Relaxed surfaces of LaBa4O4 (I4/m)

Miller indices refer to the conventional cell with roughly a = 8.7 Å, c = 5.5 Å. A slab's termination, or an adsorbate's site, needn't be the most stable one. Unless it was free, the lattice is the bulk crystal's, which may come from another functional.

A (101) slab (12 Ba, 3 La and 12 O atoms), relaxed in r2SCAN with the first 9 atoms held:
27
Lattice="6.7131 0 0 1.1906 6.6066 0 0 0 28.9845" pbc="T T F"
Ba 4.402 1.526 12.626
O 3.514 3.972 13.209
Ba 2.282 6.339 13.585
O 6.513 2.397 14.056
La 5.522 4.616 14.492
O 3.342 0.229 14.928
Ba 2.05 2.894 15.399
O 7.531 5.261 15.776
Ba 5.452 1.1 16.358
Ba 7.375 4.305 7.44
Ba 3.709 1.494 8.622
O 6.122 5.965 8.795
O 2.084 4.514 9.505
La 0.169 0.204 9.815
O 5.605 2.173 10.364
Ba 4.496 4.783 10.464
O 2.226 0.768 10.914
Ba 1.144 3.189 11.578
Ba 3.188 6.044 17.407
O 0.916 1.858 18.07
Ba 6.549 4.449 18.52
O 4.249 0.452 18.621
La 2.972 2.422 19.17
O 2.248 4.719 19.48
O 4.923 3.268 20.19
Ba 6.146 1.132 20.362
Ba 3.67 4.927 21.545

A (001) slab (16 Ba, 4 La and 16 O atoms), relaxed in r2SCAN:
36
Lattice="8.6108 0 0 0 8.6108 0 0 0 24.2812" pbc="T T F"
La 0 0 7.826
Ba 3.276 1.617 7.84
Ba 6.994 3.276 7.84
Ba 1.617 5.335 7.84
Ba 5.335 6.994 7.84
O 6.341 0.77 8.14
O 0.77 2.269 8.14
O 7.841 6.341 8.14
O 2.269 7.841 8.14
O 3.506 1.961 10.539
O 6.65 3.506 10.539
O 1.961 5.105 10.539
O 5.105 6.65 10.539
La 4.305 4.305 10.575
Ba 5.969 0.9 10.747
Ba 0.9 2.641 10.747
Ba 7.711 5.969 10.747
Ba 2.641 7.711 10.747
Ba 3.405 1.664 13.534
Ba 6.947 3.405 13.534
Ba 1.664 5.205 13.534
Ba 5.205 6.947 13.534
La 0 0 13.706
O 6.267 0.8 13.742
O 0.8 2.344 13.742
O 7.811 6.267 13.742
O 2.344 7.811 13.742
O 3.535 2.036 16.141
O 6.575 3.535 16.141
O 2.036 5.075 16.141
O 5.075 6.575 16.141
Ba 5.922 1.03 16.441
Ba 1.03 2.689 16.441
Ba 7.581 5.922 16.441
Ba 2.689 7.581 16.441
La 4.305 4.305 16.455

A (211) slab (16 Ba, 4 La and 16 O atoms), relaxed in r2SCAN with the first 14 atoms held:
36
Lattice="6.7131 0 0 3.1414 9.8106 0 0 0 28.075" pbc="T T F"
La 5.522 5.789 11.787
O 3.514 4.38 12.065
Ba 1.12 2.625 12.492
O 5.723 1.014 12.948
Ba 6.614 9.398 13.068
Ba 2.05 6.202 13.69
O 6.513 4.775 13.809
Ba 4.402 3.164 14.266
O 2.009 1.409 14.693
La 0 0 14.97
O 7.846 8.402 15.247
Ba 5.452 6.646 15.675
O 3.342 5.035 16.131
Ba 7.805 3.608 16.251
Ba 4.381 3.96 6.643
La 1.416 1.71 8.494
O 3.021 3.321 8.487
Ba 6.295 8.018 8.962
Ba 2.404 5.544 9.789
O 2.632 0.41 10.007
O 6.918 1.92 10.224
O 4.388 7.068 10.334
Ba 4.488 2.297 10.444
Ba 3.131 9.125 10.983
O 7.534 7.165 11.409
O 4.152 8.581 16.574
Ba 3.005 0.302 17.21
Ba 8.905 7.245 17.583
O 6.316 5.448 17.814
O 2.492 2.686 18.173
La 4.516 3.838 18.165
O 7.31 8.662 19.008
O 5.633 2.642 19.747
Ba 5.97 6.888 19.946
Ba 1.284 3.057 20.279
Ba 5.111 0.411 20.641
